Relaxed structures from a DFT study of these cases:
- bulk tetragonal (P4mm) BaTiO3; stress-free
- bulk bcc V; stress-free
- a shorted capacitor of tetragonal (P4mm) BaTiO3 (001) between V(001) electrodes; 17 cation planes thick, ending in TiO2, bcc V strained to fit the film, abrupt single-domain model

They can include metastable forms, forms that only their symmetry keeps from distorting, and reference structures, such as a clean host or a free molecule. Many lattices were held, and may come from another functional. Learned potentials proposed many of the starting structures, and made any amorphous part.

A periodic stack of film and electrode (8 Ba, 26 O, 9 Ti and 12 V atoms), relaxed in r2SCAN+rVV10 with its third lattice vector free:
55
Lattice="3.9652 0 0 0 3.9652 0 1.9826 0 44.2564" pbc="T T T"
O 1.983 0 1.912
O 3.965 1.983 1.912
Ti 1.983 1.983 2.047
O 1.983 1.983 3.899
Ba 3.965 0 4.023
O 1.983 0 5.978
O 3.965 1.983 5.979
Ti 1.983 1.983 6.111
O 1.983 1.983 7.957
Ba 3.965 0 8.073
O 1.983 0 10.035
O 3.965 1.983 10.035
Ti 1.983 1.983 10.167
O 1.983 1.983 12.013
Ba 3.965 0 12.127
O 1.983 0 14.093
O 3.965 1.983 14.093
Ti 1.983 1.983 14.224
O 1.983 1.983 16.072
Ba 3.965 0 16.183
O 1.983 0 18.149
O 3.965 1.983 18.149
Ti 1.983 1.983 18.278
O 1.983 1.983 20.129
Ba 3.965 0 20.236
O 1.983 0 22.201
O 3.965 1.983 22.202
Ti 1.983 1.983 22.323
O 1.983 1.983 24.183
Ba 3.965 0 24.278
O 1.983 0 26.256
Ti 1.983 1.983 26.347
O 3.965 1.983 26.256
O 1.983 1.983 28.234
Ba 3.965 0 28.304
O 1.983 0 30.316
Ti 1.983 1.983 30.316
O 3.965 1.983 30.315
V 1.983 0 32.248
V 3.965 1.983 32.246
V 1.983 1.983 33.707
V 3.965 0 33.874
V 1.983 0 35.379
V 3.965 1.983 35.353
V 3.965 0 36.999
V 1.983 1.983 37.037
V 1.983 0 38.527
V 3.965 1.983 38.638
V 3.965 0 40.132
V 1.983 1.983 40.139
O 3.965 0 42.06
O 1.983 1.983 42.063
Ti 3.965 1.983 42.238
O 3.965 1.983 44.12
Ba 1.983 0 44.242
